Relaxed structures from a DFT study of (3-aminopropyl)triethoxysilane adsorbed on W(110), with half a layer of O in threefold hollows (2×1)

They can include metastable forms and reference structures, such as a clean host or a free molecule. Learned potentials proposed many of the starting structures, and made any amorphous part.

A slab (C9H23NO15SiW96), relaxed in r2SCAN+rVV10 with the first 48 atoms held:
145
Lattice="13.7798 0 0 -3.9889 12.308 0 0 0 32" pbc="T T F"
W 4.714 0.513 5
W 11.604 0.513 5
W 0.363 1.538 5
W 7.253 1.538 5
W 2.901 2.564 5
W 9.791 2.564 5
W 5.439 3.59 5
W 12.329 3.59 5
W 1.088 4.615 5
W 7.978 4.615 5
W 3.626 5.641 5
W 10.516 5.641 5
W -0.725 6.667 5
W 6.165 6.667 5
W 1.813 7.692 5
W 8.703 7.692 5
W -2.538 8.718 5
W 4.351 8.718 5
W 0 9.744 5
W 6.89 9.744 5
W 2.538 10.77 5
W 9.428 10.77 5
W -1.813 11.795 5
W 5.077 11.795 5
W 0 0 7.235
W 6.89 0 7.235
W 2.538 1.026 7.235
W 9.428 1.026 7.235
W 5.077 2.051 7.235
W 11.967 2.051 7.235
W 0.725 3.077 7.235
W 7.615 3.077 7.235
W 3.264 4.103 7.235
W 10.154 4.103 7.235
W -1.088 5.128 7.235
W 5.802 5.128 7.235
W 1.45 6.154 7.235
W 8.34 6.154 7.235
W 3.989 7.18 7.235
W 10.879 7.18 7.235
W -0.363 8.205 7.235
W 6.527 8.205 7.235
W 2.176 9.231 7.235
W 9.066 9.231 7.235
W -2.176 10.257 7.235
W 4.714 10.257 7.235
W 0.363 11.282 7.235
W 7.253 11.282 7.235
W 7.96 4.63 9.449
W 4.716 0.515 9.469
W 11.586 0.513 9.457
W 0.349 1.543 9.501
W 7.245 1.55 9.504
W 2.883 2.565 9.455
W 9.772 2.57 9.455
W 5.427 3.598 9.495
W 12.316 3.595 9.497
W 1.071 4.615 9.461
W 3.613 5.644 9.499
W 10.503 5.648 9.497
W -0.744 6.672 9.461
W 6.147 6.671 9.457
W 1.799 7.692 9.494
W 8.688 7.702 9.498
W -2.558 8.721 9.461
W 4.333 8.719 9.452
W -0.012 9.747 9.495
W 6.874 9.751 9.498
W 2.526 10.779 9.47
W 9.41 10.774 9.46
W -1.825 11.802 9.497
W 5.049 11.809 9.507
W 4.962 2.093 11.64
W 4.591 10.281 11.648
W 13.658 0.043 11.668
W 2.566 1.008 11.706
W 9.449 1.008 11.702
W 11.839 2.091 11.655
W 0.754 3.055 11.714
W 7.649 3.058 11.692
W 3.151 4.136 11.666
W 10.038 4.152 11.652
W -1.059 5.106 11.713
W 5.834 5.111 11.707
W 1.332 6.19 11.663
W 8.226 6.199 11.655
W 4.022 7.153 11.707
W 10.906 7.163 11.712
W -0.484 8.243 11.666
W 6.408 8.245 11.661
W 2.197 9.191 11.69
W 9.089 9.215 11.713
W -2.304 10.294 11.66
W 0.364 11.243 11.683
W 7.273 11.263 11.71
W 2.767 12.283 11.828
O 5.998 3.398 12.847
O 0.906 1.335 12.86
O 7.877 1.443 12.899
O -0.905 3.383 12.856
O 4.169 5.435 12.856
O 11.067 5.444 12.858
O 2.368 7.48 12.855
O 9.246 7.495 12.857
O 7.428 9.541 12.862
O 0.574 9.552 12.869
O -1.26 11.593 12.855
O 5.62 11.587 12.86
N 2.468 11.899 14.042
H 2.099 10.968 14.227
H 5.766 1.552 14.364
H 3.423 11.867 14.424
H 4.19 9.008 14.529
H 10.046 1.429 14.645
H 4.604 0.272 14.732
C 5.651 0.571 14.83
H 11.068 3.715 14.863
H 6.301 10.296 14.976
H 11.714 1.349 15.218
H 5.377 8.025 15.388
C 10.707 1.687 15.485
C 4.732 8.903 15.475
H 7.667 1.97 15.602
C 10.69 3.177 15.735
C 5.552 10.138 15.755
O 4.683 11.283 15.784
H 9.677 3.527 15.945
C 6.06 0.682 16.292
H 4.004 8.725 16.268
C 7.44 1.352 16.48
H 11.325 3.423 16.588
O 10.314 0.972 16.66
H 6.065 10.049 16.718
Si 8.874 0.223 16.825
H 5.289 1.284 16.779
H 2.031 12.003 16.766
H 7.4 2.051 17.322
O 4.879 11.912 18.33
H 9.315 2.197 19.145
H 10.686 0.128 19.159
C 9.629 0.083 19.438
C 9.151 1.439 19.913
H 8.088 1.408 20.157
H 5.529 11.646 20.229
H 9.701 1.742 20.806

A slab (C9H23NO15SiW96), relaxed in r2SCAN+rVV10 with the first 48 atoms held:
145
Lattice="13.7798 0 0 -3.9889 12.308 0 0 0 32" pbc="T T F"
W 4.714 0.513 5
W 11.604 0.513 5
W 0.363 1.538 5
W 7.253 1.538 5
W 2.901 2.564 5
W 9.791 2.564 5
W 5.439 3.59 5
W 12.329 3.59 5
W 1.088 4.615 5
W 7.978 4.615 5
W 3.626 5.641 5
W 10.516 5.641 5
W -0.725 6.667 5
W 6.165 6.667 5
W 1.813 7.692 5
W 8.703 7.692 5
W -2.538 8.718 5
W 4.351 8.718 5
W 0 9.744 5
W 6.89 9.744 5
W 2.538 10.77 5
W 9.428 10.77 5
W -1.813 11.795 5
W 5.077 11.795 5
W 0 0 7.235
W 6.89 0 7.235
W 2.538 1.026 7.235
W 9.428 1.026 7.235
W 5.077 2.051 7.235
W 11.967 2.051 7.235
W 0.725 3.077 7.235
W 7.615 3.077 7.235
W 3.264 4.103 7.235
W 10.154 4.103 7.235
W -1.088 5.128 7.235
W 5.802 5.128 7.235
W 1.45 6.154 7.235
W 8.34 6.154 7.235
W 3.989 7.18 7.235
W 10.879 7.18 7.235
W -0.363 8.205 7.235
W 6.527 8.205 7.235
W 2.176 9.231 7.235
W 9.066 9.231 7.235
W -2.176 10.257 7.235
W 4.714 10.257 7.235
W 0.363 11.282 7.235
W 7.253 11.282 7.235
W 2.52 10.785 9.446
W 4.695 0.518 9.457
W 11.585 0.518 9.462
W 0.349 1.539 9.495
W 7.238 1.548 9.498
W 2.883 2.564 9.452
W 9.772 2.567 9.462
W 5.423 3.596 9.499
W 12.318 3.593 9.497
W 1.075 4.625 9.471
W 7.96 4.62 9.46
W 10.504 5.648 9.497
W 3.6 5.655 9.504
W -0.723 6.669 9.469
W 6.147 6.667 9.456
W 1.804 7.704 9.501
W 8.689 7.697 9.501
W -2.556 8.718 9.457
W 4.334 8.725 9.453
W 6.877 9.749 9.498
W -0.013 9.752 9.495
W 9.411 10.769 9.461
W -1.827 11.797 9.499
W 5.064 11.803 9.497
W 3.142 4.123 11.646
W -0.473 8.244 11.647
W 4.6 10.311 11.648
W 6.774 0.046 11.654
W 13.661 0.035 11.663
W 2.57 0.999 11.711
W 9.456 1.009 11.713
W 4.958 2.091 11.665
W 11.845 2.091 11.668
W 0.748 3.037 11.694
W 7.638 3.061 11.715
W 10.026 4.14 11.662
W -1.083 5.088 11.686
W 5.822 5.108 11.71
W 8.218 6.197 11.667
W 4.013 7.162 11.697
W 10.907 7.161 11.707
W 6.402 8.245 11.656
W 2.21 9.22 11.682
W 9.094 9.209 11.714
W -2.29 10.291 11.664
W 0.392 11.265 11.706
W 7.282 11.261 11.715
W 1.319 6.133 11.825
O 0.556 9.547 12.844
O 0.912 1.324 12.857
O 7.796 1.339 12.859
O -0.876 3.397 12.873
O 5.977 3.389 12.863
O 4.159 5.428 12.857
O 11.072 5.44 12.857
O 9.247 7.488 12.861
O 2.444 7.613 12.877
O 7.434 9.537 12.857
O -1.27 11.587 12.857
O 5.626 11.597 12.86
N 1.122 5.752 14.066
H 0.76 4.817 14.249
H 4.983 7.576 14.343
H 2.094 5.772 14.395
H -0.614 6.887 14.382
H 0.899 7.686 14.815
H 3.457 9.565 14.775
C 0.354 6.743 14.872
H 5.688 5.239 14.964
H 1.932 10.439 14.963
H 6.965 6.43 15.281
H 3.473 11.264 15.274
C 4.973 7.221 15.384
C 2.936 10.318 15.374
C 5.965 6.099 15.575
O 3.642 6.779 15.668
H 5.233 8.078 16.017
H -0.564 5.466 16.333
C 0.127 6.317 16.317
H 5.992 5.792 16.622
H 1.796 5.001 16.803
H -0.391 7.148 16.803
C 2.862 9.892 16.825
Si 2.798 7.184 17.006
O 2.127 8.673 16.963
C 1.396 5.973 17.113
H 3.868 9.776 17.248
H 2.341 10.646 17.419
H 1.125 5.846 18.166
O 3.878 7.099 18.231
C 3.675 7.649 19.53
H 2.976 8.492 19.478
H 5.446 8.87 19.465
H 5.698 7.256 20.141
C 5.004 8.095 20.094
H 3.225 6.883 20.171
H 4.876 8.498 21.101

A slab (C9H23NO15SiW96), relaxed in r2SCAN+rVV10 with the first 48 atoms held:
145
Lattice="13.7798 0 0 -3.9889 12.308 0 0 0 32" pbc="T T F"
W 4.714 0.513 5
W 11.604 0.513 5
W 0.363 1.538 5
W 7.253 1.538 5
W 2.901 2.564 5
W 9.791 2.564 5
W 5.439 3.59 5
W 12.329 3.59 5
W 1.088 4.615 5
W 7.978 4.615 5
W 3.626 5.641 5
W 10.516 5.641 5
W -0.725 6.667 5
W 6.165 6.667 5
W 1.813 7.692 5
W 8.703 7.692 5
W -2.538 8.718 5
W 4.351 8.718 5
W 0 9.744 5
W 6.89 9.744 5
W 2.538 10.77 5
W 9.428 10.77 5
W -1.813 11.795 5
W 5.077 11.795 5
W 0 0 7.235
W 6.89 0 7.235
W 2.538 1.026 7.235
W 9.428 1.026 7.235
W 5.077 2.051 7.235
W 11.967 2.051 7.235
W 0.725 3.077 7.235
W 7.615 3.077 7.235
W 3.264 4.103 7.235
W 10.154 4.103 7.235
W -1.088 5.128 7.235
W 5.802 5.128 7.235
W 1.45 6.154 7.235
W 8.34 6.154 7.235
W 3.989 7.18 7.235
W 10.879 7.18 7.235
W -0.363 8.205 7.235
W 6.527 8.205 7.235
W 2.176 9.231 7.235
W 9.066 9.231 7.235
W -2.176 10.257 7.235
W 4.714 10.257 7.235
W 0.363 11.282 7.235
W 7.253 11.282 7.235
W 4.716 0.515 9.467
W 11.587 0.514 9.456
W 0.349 1.543 9.499
W 7.245 1.549 9.506
W 2.883 2.565 9.453
W 9.774 2.57 9.455
W 5.427 3.599 9.493
W 12.317 3.595 9.496
W 1.071 4.616 9.46
W 7.96 4.629 9.451
W 3.613 5.645 9.501
W 10.503 5.648 9.498
W -0.744 6.672 9.459
W 6.146 6.671 9.461
W 1.8 7.694 9.496
W 8.688 7.701 9.498
W -2.558 8.72 9.46
W 4.334 8.72 9.457
W -0.01 9.748 9.496
W 6.874 9.75 9.5
W 2.527 10.778 9.47
W 9.409 10.774 9.458
W -1.825 11.802 9.496
W 5.049 11.81 9.51
W 4.961 2.106 11.632
W 13.66 0.043 11.663
W 2.571 1.005 11.703
W 9.458 1.011 11.703
W 11.845 2.093 11.657
W 0.755 3.055 11.709
W 7.65 3.062 11.693
W 3.15 4.14 11.666
W 10.041 4.153 11.654
W -1.058 5.107 11.712
W 5.832 5.112 11.711
W 1.331 6.191 11.663
W 8.225 6.198 11.658
W 4.02 7.158 11.714
W 10.906 7.161 11.711
W -0.486 8.237 11.663
W 6.407 8.247 11.668
W 2.195 9.197 11.697
W 9.087 9.213 11.709
W -2.308 10.291 11.655
W 4.59 10.293 11.655
W 0.366 11.239 11.679
W 7.277 11.264 11.713
W 2.771 12.3 11.818
O -1.256 11.587 12.849
O 0.915 1.336 12.86
O 7.891 1.437 12.895
O -0.9 3.387 12.855
O 5.999 3.385 12.852
O 4.168 5.434 12.861
O 11.065 5.443 12.857
O 2.362 7.486 12.86
O 9.248 7.497 12.857
O 0.551 9.542 12.862
O 7.431 9.545 12.863
O 5.625 11.594 12.865
N 2.215 12.133 14.038
H 1.212 12.193 14.236
H 6.565 0.718 14.379
H 2.872 2.43 14.397
H 2.59 10.098 14.386
H 10.056 9.862 14.763
C 2.809 11.053 14.872
H 3.892 11.192 14.857
H -2.672 12.146 14.937
H -1.975 9.757 15.014
H 5.076 3.283 15.188
O 3.819 0.913 15.39
C 3.221 2.221 15.415
H 0.435 10.21 15.417
C -2.917 10.069 15.473
H 3.752 4.258 15.826
C -2.895 11.541 15.821
C 4.215 3.269 15.858
H 2.333 2.21 16.059
H 9.912 11.855 16.208
C 0.74 10.733 16.332
C 2.258 11.03 16.289
H 10.693 9.462 16.364
Si -0.367 12.183 16.655
H 2.806 10.25 16.825
H 2.497 11.97 16.798
H 4.559 3.072 16.875
O -1.942 11.816 16.853
H 0.526 10.033 17.146
O 4.105 0.544 18.059
H 2.388 1.627 18.511
C 3.275 1.217 19.006
H 3.858 2.055 19.399
H -1.721 11.767 19.718
C 2.865 0.278 20.118
H -0.242 12.171 20.609
H 2.27 0.808 20.865

A slab (C9H23NO15SiW96), relaxed in r2SCAN+rVV10 with the first 48 atoms held:
145
Lattice="13.7798 0 0 -3.9889 12.308 0 0 0 32" pbc="T T F"
W 4.714 0.513 5
W 11.604 0.513 5
W 0.363 1.538 5
W 7.253 1.538 5
W 2.901 2.564 5
W 9.791 2.564 5
W 5.439 3.59 5
W 12.329 3.59 5
W 1.088 4.615 5
W 7.978 4.615 5
W 3.626 5.641 5
W 10.516 5.641 5
W -0.725 6.667 5
W 6.165 6.667 5
W 1.813 7.692 5
W 8.703 7.692 5
W -2.538 8.718 5
W 4.351 8.718 5
W 0 9.744 5
W 6.89 9.744 5
W 2.538 10.77 5
W 9.428 10.77 5
W -1.813 11.795 5
W 5.077 11.795 5
W 0 0 7.235
W 6.89 0 7.235
W 2.538 1.026 7.235
W 9.428 1.026 7.235
W 5.077 2.051 7.235
W 11.967 2.051 7.235
W 0.725 3.077 7.235
W 7.615 3.077 7.235
W 3.264 4.103 7.235
W 10.154 4.103 7.235
W -1.088 5.128 7.235
W 5.802 5.128 7.235
W 1.45 6.154 7.235
W 8.34 6.154 7.235
W 3.989 7.18 7.235
W 10.879 7.18 7.235
W -0.363 8.205 7.235
W 6.527 8.205 7.235
W 2.176 9.231 7.235
W 9.066 9.231 7.235
W -2.176 10.257 7.235
W 4.714 10.257 7.235
W 0.363 11.282 7.235
W 7.253 11.282 7.235
W 2.522 10.784 9.449
W 4.696 0.518 9.457
W 11.585 0.519 9.461
W 0.349 1.54 9.494
W 7.238 1.548 9.499
W 2.884 2.564 9.452
W 9.771 2.567 9.461
W 5.423 3.597 9.501
W 12.317 3.594 9.496
W 1.073 4.625 9.47
W 7.958 4.62 9.461
W 10.503 5.648 9.498
W 3.6 5.656 9.507
W -0.726 6.669 9.467
W 6.146 6.666 9.457
W 1.804 7.705 9.5
W 8.69 7.696 9.5
W -2.555 8.718 9.455
W 4.335 8.725 9.457
W 6.876 9.748 9.497
W -0.012 9.752 9.493
W 9.411 10.769 9.459
W -1.826 11.797 9.498
W 5.064 11.801 9.502
W 3.145 4.122 11.645
W -0.476 8.241 11.645
W 6.774 0.043 11.655
W 13.662 0.037 11.66
W 2.57 1.001 11.709
W 9.457 1.009 11.713
W 4.958 2.091 11.666
W 11.846 2.093 11.666
W 0.749 3.038 11.692
W 7.637 3.06 11.716
W 10.026 4.139 11.661
W -1.087 5.09 11.689
W 5.82 5.108 11.719
W 8.217 6.195 11.668
W 4.015 7.16 11.7
W 10.907 7.16 11.709
W 6.402 8.24 11.655
W 2.209 9.215 11.686
W 9.097 9.208 11.708
W -2.292 10.29 11.661
W 4.601 10.303 11.666
W 0.391 11.265 11.702
W 7.284 11.263 11.708
W 1.31 6.136 11.807
O 0.548 9.547 12.835
O 7.445 9.545 12.848
O 0.914 1.325 12.856
O 7.797 1.34 12.858
O -0.874 3.399 12.872
O 5.978 3.386 12.865
O 4.159 5.431 12.877
O 11.065 5.437 12.858
O 9.244 7.489 12.86
O 2.45 7.61 12.88
O -1.273 11.587 12.852
O 5.632 11.601 12.86
N 1.188 5.715 14.039
H 0.78 4.806 14.246
H 2.184 5.63 14.248
H 1.951 11.322 14.371
H 6.211 7.487 14.527
H 0.739 7.721 14.512
H 6.258 9.999 14.834
H -0.463 6.53 15.03
C 0.607 6.737 14.959
O 4.374 9.297 15.132
H -0.414 11.062 15.178
C 1.718 11.094 15.423
H 3.294 6.6 15.469
C 6.366 7.956 15.506
C 5.752 9.337 15.536
H 4.238 0.345 15.568
O 1.784 9.677 15.599
H 7.443 8.01 15.681
C 0.335 11.583 15.774
H 2.483 11.589 16.034
Si 3.137 8.942 16.13
C 1.279 6.702 16.325
C 2.761 7.116 16.278
H 5.922 7.303 16.263
H 5.823 9.775 16.535
H 1.181 5.694 16.745
H 0.122 11.415 16.832
H 0.719 7.369 16.986
H 3.259 6.775 17.193
O 3.583 9.544 17.592
H 1.732 9.839 18.475
C 2.734 9.472 18.733
H 2.631 8.426 19.05
H 3.417 11.344 19.537
C 3.33 10.302 19.846
H 4.325 9.935 20.102
H 2.701 10.253 20.737

A slab (C9H23NO15SiW96), relaxed in r2SCAN+rVV10 with the first 48 atoms held:
145
Lattice="13.7798 0 0 -3.9889 12.308 0 0 0 32" pbc="T T F"
W 4.714 0.513 5
W 11.604 0.513 5
W 0.363 1.538 5
W 7.253 1.538 5
W 2.901 2.564 5
W 9.791 2.564 5
W 5.439 3.59 5
W 12.329 3.59 5
W 1.088 4.615 5
W 7.978 4.615 5
W 3.626 5.641 5
W 10.516 5.641 5
W -0.725 6.667 5
W 6.165 6.667 5
W 1.813 7.692 5
W 8.703 7.692 5
W -2.538 8.718 5
W 4.351 8.718 5
W 0 9.744 5
W 6.89 9.744 5
W 2.538 10.77 5
W 9.428 10.77 5
W -1.813 11.795 5
W 5.077 11.795 5
W 0 0 7.235
W 6.89 0 7.235
W 2.538 1.026 7.235
W 9.428 1.026 7.235
W 5.077 2.051 7.235
W 11.967 2.051 7.235
W 0.725 3.077 7.235
W 7.615 3.077 7.235
W 3.264 4.103 7.235
W 10.154 4.103 7.235
W -1.088 5.128 7.235
W 5.802 5.128 7.235
W 1.45 6.154 7.235
W 8.34 6.154 7.235
W 3.989 7.18 7.235
W 10.879 7.18 7.235
W -0.363 8.205 7.235
W 6.527 8.205 7.235
W 2.176 9.231 7.235
W 9.066 9.231 7.235
W -2.176 10.257 7.235
W 4.714 10.257 7.235
W 0.363 11.282 7.235
W 7.253 11.282 7.235
W 4.697 0.521 9.452
W 11.585 0.512 9.454
W 0.35 1.543 9.495
W 7.24 1.545 9.497
W 2.884 2.568 9.454
W 9.773 2.569 9.459
W 5.425 3.598 9.5
W 12.318 3.598 9.5
W 1.068 4.62 9.456
W 7.96 4.618 9.459
W 3.607 5.649 9.502
W 10.51 5.646 9.505
W -0.741 6.675 9.477
W 6.145 6.67 9.46
W 1.791 7.701 9.509
W 8.691 7.698 9.496
W -2.547 8.72 9.463
W 4.335 8.719 9.457
W -0.015 9.748 9.509
W 6.876 9.748 9.498
W 2.521 10.774 9.455
W 9.41 10.772 9.454
W -1.826 11.803 9.493
W 5.064 11.8 9.495
W -2.294 10.305 11.641
W 13.661 0.038 11.66
W 6.777 0.05 11.658
W 2.568 1.009 11.705
W 9.454 1.002 11.707
W 4.959 2.095 11.661
W 11.842 2.074 11.651
W 0.75 3.046 11.69
W 7.637 3.059 11.709
W 3.149 4.143 11.655
W 10.028 4.13 11.674
W -1.051 5.107 11.73
W 5.828 5.113 11.716
W 1.333 6.191 11.663
W 8.216 6.192 11.653
W 4.019 7.161 11.712
W 10.9 7.153 11.704
W -0.49 8.235 11.745
W 6.408 8.247 11.666
W 2.214 9.218 11.699
W 9.09 9.21 11.698
W 4.596 10.299 11.659
W 0.399 11.277 11.695
W 7.28 11.26 11.709
O -0.91 3.353 12.839
O 0.911 1.335 12.856
O 7.803 1.347 12.862
O 5.982 3.392 12.858
O 4.164 5.438 12.866
O 11.072 5.45 12.854
O 2.364 7.501 12.858
O 9.255 7.486 12.853
O 7.44 9.543 12.858
O 0.605 9.611 12.859
O -1.255 11.597 12.851
O 5.624 11.594 12.858
H 1.616 4.117 14.005
H 10.477 9.424 14.21
O 0.192 5.538 14.34
O -0.976 7.893 14.32
H 9.076 4.349 14.424
H -0.878 9.943 14.516
H 9.48 2.789 14.759
H 11.568 4.083 14.794
C 1.143 4.581 14.884
H 1.561 8.705 14.97
N 9.475 3.733 15.129
C -1.337 9.116 15.053
H -0.247 2.97 15.217
H 10.356 6.231 15.171
H 3.285 6.923 15.188
C -2.827 9.296 15.187
H 1.925 5.135 15.409
Si -0.404 6.708 15.352
C 10.793 4.181 15.564
H 10.472 8.454 15.684
C 0.531 3.511 15.753
H 3.907 8.461 15.781
H -3.02 10.204 15.762
H 1.319 2.803 16.022
C 10.715 5.63 16.014
C 3.17 7.676 15.968
C 1.783 8.274 15.95
H -0.868 9.073 16.041
O 0.789 7.289 16.287
H 11.096 3.551 16.408
C -1.734 6.186 16.539
H 0.118 3.917 16.677
H 1.699 9.067 16.699
H 9.953 5.705 16.796
H 3.385 7.225 16.938
H -1.928 7.098 17.119
H -1.297 5.495 17.267

A slab (O12W96), relaxed in r2SCAN+rVV10 with the first 48 atoms held:
108
Lattice="13.7798 0 0 -3.9889 12.308 0 0 0 25" pbc="T T F"
W 4.714 0.513 5
W 11.604 0.513 5
W 0.363 1.538 5
W 7.253 1.538 5
W 2.901 2.564 5
W 9.791 2.564 5
W 5.439 3.59 5
W 12.329 3.59 5
W 1.088 4.615 5
W 7.978 4.615 5
W 3.626 5.641 5
W 10.516 5.641 5
W -0.725 6.667 5
W 6.165 6.667 5
W 1.813 7.692 5
W 8.703 7.692 5
W -2.538 8.718 5
W 4.351 8.718 5
W 0 9.744 5
W 6.89 9.744 5
W 2.538 10.77 5
W 9.428 10.77 5
W -1.813 11.795 5
W 5.077 11.795 5
W 0 0 7.235
W 6.89 0 7.235
W 2.538 1.026 7.235
W 9.428 1.026 7.235
W 5.077 2.051 7.235
W 11.967 2.051 7.235
W 0.725 3.077 7.235
W 7.615 3.077 7.235
W 3.264 4.103 7.235
W 10.154 4.103 7.235
W -1.088 5.128 7.235
W 5.802 5.128 7.235
W 1.45 6.154 7.235
W 8.34 6.154 7.235
W 3.989 7.18 7.235
W 10.879 7.18 7.235
W -0.363 8.205 7.235
W 6.527 8.205 7.235
W 2.176 9.231 7.235
W 9.066 9.231 7.235
W -2.176 10.257 7.235
W 4.714 10.257 7.235
W 0.363 11.282 7.235
W 7.253 11.282 7.235
W 4.696 0.515 9.459
W 11.585 0.516 9.459
W 0.349 1.544 9.499
W 7.239 1.544 9.5
W 2.883 2.567 9.459
W 9.772 2.567 9.459
W 5.426 3.596 9.499
W 12.316 3.595 9.499
W 1.069 4.618 9.459
W 7.959 4.619 9.459
W 3.612 5.647 9.499
W 10.502 5.647 9.499
W -0.744 6.67 9.459
W 6.146 6.67 9.459
W 1.799 7.698 9.499
W 8.689 7.699 9.499
W -2.557 8.721 9.459
W 4.333 8.721 9.459
W -0.014 9.75 9.5
W 6.876 9.75 9.499
W 2.52 10.772 9.459
W 9.41 10.773 9.459
W -1.827 11.801 9.499
W 5.063 11.801 9.499
W 6.773 0.043 11.662
W 13.662 0.041 11.662
W 2.569 1.008 11.711
W 9.457 1.01 11.711
W 4.959 2.093 11.66
W 11.849 2.093 11.66
W 0.755 3.059 11.712
W 7.644 3.061 11.713
W 3.146 4.144 11.662
W 10.036 4.145 11.661
W -1.058 5.111 11.712
W 5.831 5.112 11.712
W 1.333 6.195 11.661
W 8.222 6.196 11.661
W 4.017 7.163 11.712
W 10.908 7.163 11.712
W -0.48 8.246 11.661
W 6.409 8.247 11.662
W 2.204 9.214 11.712
W 9.095 9.215 11.712
W -2.293 10.298 11.66
W 4.595 10.299 11.66
W 0.393 11.264 11.713
W 7.281 11.265 11.712
O 0.907 1.34 12.852
O 7.795 1.342 12.854
O -0.906 3.392 12.852
O 5.982 3.393 12.852
O 4.168 5.444 12.853
O 11.06 5.444 12.852
O 2.356 7.495 12.853
O 9.246 7.496 12.852
O 0.543 9.546 12.853
O 7.432 9.547 12.853
O -1.269 11.597 12.852
O 5.62 11.598 12.852

The free adsorbate (C9H23NO3Si), relaxed in r2SCAN+rVV10:
37
C9H23NO3Si
N -2.628 -1.361 -0.898
C -3.17 -0.009 -0.979
C -2.491 1.056 -0.117
C -1.03 1.354 -0.486
Si 0.267 0.09 -0.064
O -0.113 -0.777 1.267
C 0.446 -0.609 2.569
C -0.098 0.626 3.255
O 0.435 -0.91 -1.351
C 1.288 -2.059 -1.304
C 0.478 -3.318 -1.087
O 1.714 0.78 0.288
C 2.622 1.319 -0.667
C 2.362 2.791 -0.916
H -1.705 -1.397 -1.313
H -2.514 -1.633 0.073
H -3.135 0.298 -2.03
H -4.229 -0.048 -0.707
H -3.075 1.98 -0.196
H -2.546 0.745 0.932
H -0.716 2.265 0.039
H -0.957 1.591 -1.555
H 0.188 -1.508 3.134
H 1.536 -0.554 2.495
H -1.186 0.581 3.322
H 0.182 1.525 2.703
H 0.307 0.709 4.265
H 2.037 -1.941 -0.511
H 1.821 -2.1 -2.258
H -0.267 -3.435 -1.875
H -0.038 -3.277 -0.127
H 1.129 -4.194 -1.095
H 3.627 1.175 -0.263
H 2.557 0.754 -1.604
H 1.381 2.947 -1.367
H 3.116 3.198 -1.592
H 2.403 3.347 0.021

A slab (C9H23NO15SiW96), relaxed in rev-vdW-DF2 with the first 48 atoms held:
145
Lattice="13.8253 0 0 -4.0021 12.3486 0 0 0 32.1056" pbc="T T F"
W 4.73 0.515 5.017
W 11.642 0.515 5.017
W 0.364 1.543 5.017
W 7.277 1.543 5.017
W 2.911 2.573 5.017
W 9.823 2.573 5.017
W 5.457 3.602 5.017
W 12.37 3.602 5.017
W 1.092 4.63 5.017
W 8.004 4.63 5.017
W 3.638 5.66 5.017
W 10.551 5.66 5.017
W -0.727 6.689 5.017
W 6.185 6.689 5.017
W 1.819 7.717 5.017
W 8.732 7.717 5.017
W -2.546 8.747 5.017
W 4.365 8.747 5.017
W 0 9.776 5.017
W 6.913 9.776 5.017
W 2.546 10.806 5.017
W 9.459 10.806 5.017
W -1.819 11.834 5.017
W 5.094 11.834 5.017
W 0 0 7.259
W 6.913 0 7.259
W 2.546 1.029 7.259
W 9.459 1.029 7.259
W 5.094 2.058 7.259
W 12.007 2.058 7.259
W 0.727 3.087 7.259
W 7.64 3.087 7.259
W 3.275 4.117 7.259
W 10.188 4.117 7.259
W -1.092 5.145 7.259
W 5.821 5.145 7.259
W 1.455 6.174 7.259
W 8.367 6.174 7.259
W 4.002 7.204 7.259
W 10.915 7.204 7.259
W -0.364 8.232 7.259
W 6.548 8.232 7.259
W 2.183 9.262 7.259
W 9.096 9.262 7.259
W -2.183 10.291 7.259
W 4.73 10.291 7.259
W 0.364 11.319 7.259
W 7.277 11.319 7.259
W 4.731 0.517 9.499
W 11.622 0.516 9.485
W 0.349 1.547 9.53
W 7.267 1.553 9.534
W 2.891 2.574 9.485
W 9.802 2.58 9.484
W 5.444 3.61 9.524
W 12.356 3.606 9.527
W 1.073 4.631 9.49
W 7.984 4.646 9.477
W 3.624 5.662 9.529
W 10.537 5.667 9.526
W -0.748 6.694 9.491
W 6.165 6.694 9.486
W 1.803 7.717 9.523
W 8.716 7.727 9.528
W 4.346 8.748 9.482
W -2.567 8.75 9.49
W -0.013 9.778 9.524
W 6.895 9.782 9.528
W 2.532 10.816 9.5
W 9.44 10.811 9.489
W -1.832 11.84 9.527
W 5.064 11.848 9.536
W 13.696 0.047 11.705
W 2.569 1.013 11.739
W 9.472 1.012 11.735
W 4.973 2.103 11.677
W 11.872 2.101 11.692
W 0.75 3.067 11.746
W 7.667 3.07 11.725
W 3.154 4.154 11.703
W 10.063 4.171 11.688
W -1.069 5.125 11.745
W 5.846 5.13 11.74
W 1.329 6.214 11.7
W 8.246 6.223 11.694
W 4.027 7.179 11.741
W 10.935 7.188 11.744
W -0.493 8.274 11.704
W 6.421 8.276 11.699
W 2.196 9.224 11.726
W 9.112 9.246 11.746
W -2.319 10.332 11.698
W 4.598 10.321 11.686
W 0.357 11.279 11.715
W 7.291 11.302 11.742
W 2.767 12.323 11.873
O 0.909 1.344 12.904
O 7.903 1.454 12.943
O -0.909 3.398 12.901
O 6.017 3.415 12.892
O 4.183 5.457 12.9
O 11.103 5.466 12.902
O 2.374 7.509 12.901
O 9.276 7.524 12.902
O 0.573 9.586 12.916
O 7.453 9.577 12.907
O -1.265 11.636 12.9
O 5.642 11.63 12.904
N 2.47 11.94 14.098
H 2.086 11.002 14.27
H 5.774 1.563 14.408
H 3.432 11.894 14.494
H 4.18 9.034 14.645
H 4.609 0.274 14.791
H 10.259 1.386 14.758
C 5.663 0.578 14.885
H 11.209 3.72 14.986
H 6.315 10.315 15.054
H 11.873 1.382 15.502
H 5.347 8.061 15.567
C 4.714 8.961 15.607
C 10.828 1.7 15.655
H 7.688 1.996 15.652
C 10.749 3.203 15.841
C 5.562 10.193 15.848
O 4.714 11.363 15.849
H 9.704 3.539 15.927
C 6.07 0.707 16.352
H 3.97 8.831 16.407
C 7.449 1.387 16.544
O 10.343 1.01 16.819
H 5.288 1.317 16.831
H 11.286 3.502 16.753
H 6.084 10.119 16.817
H 2.027 12.068 16.843
Si 8.886 0.257 16.921
H 7.4 2.102 17.382
O 4.824 11.963 18.429
H 10.627 0.179 19.302
H 9.136 2.183 19.419
C 9.565 0.06 19.573
C 9.014 1.359 20.138
H 5.489 11.603 20.319
H 7.947 1.255 20.38
H 9.553 1.631 21.057
